Relaxed crystal structures

Sr2MgMoO6 (C2/m), relaxed in PBE:
{"group": "C2/m", "cell": {"a": 9.74, "b": 5.626, "c": 5.659, "beta": 125.41}, "sites": [["Sr", "4i", 0.2501, 0, 0.7465], ["Mg", "2a", 0, 0, 0], ["Mo", "2d", 0, 0.5, 0.5], ["O", "4i", 0.2603, 0, 0.2059], ["O", "8j", 0.0285, 0.2587, 0.2892]]}

Li2MoO4 (Cmcm), relaxed in PBE:
{"group": "Cmcm", "cell": {"a": 6.089, "b": 8.717, "c": 6.451}, "sites": [["Li", "4a", 0, 0, 0], ["Li", "4c", 0, 0.6715, 0.25], ["Mo", "4c", 0, 0.3544, 0.25], ["O", "8f", 0, 0.2389, 0.0231], ["O", "8g", 0.2292, 0.482, 0.25]]}

Li2MoO4 (I-42m), relaxed in PBE:
{"group": "I-42m", "cell": {"a": 4.83, "c": 8.403}, "sites": [["Mo", "2a", 0, 0, 0], ["Li", "4d", 0, 0.5, 0.25], ["O", "8i", 0.2095, 0.2095, 0.1258]]}

NaAlMoO5 (C2/c), relaxed in PBE:
{"group": "C2/c", "cell": {"a": 7.007, "b": 9.182, "c": 6.918, "beta": 111.32}, "sites": [["Na", "4e", 0, 0.2992, 0.25], ["Al", "4a", 0, 0, 0], ["Mo", "4e", 0, 0.671, 0.25], ["O", "4e", 0, 0.0482, 0.25], ["O", "8f", 0.1988, 0.5573, 0.4121], ["O", "8f", 0.0898, 0.7888, 0.0972]]}
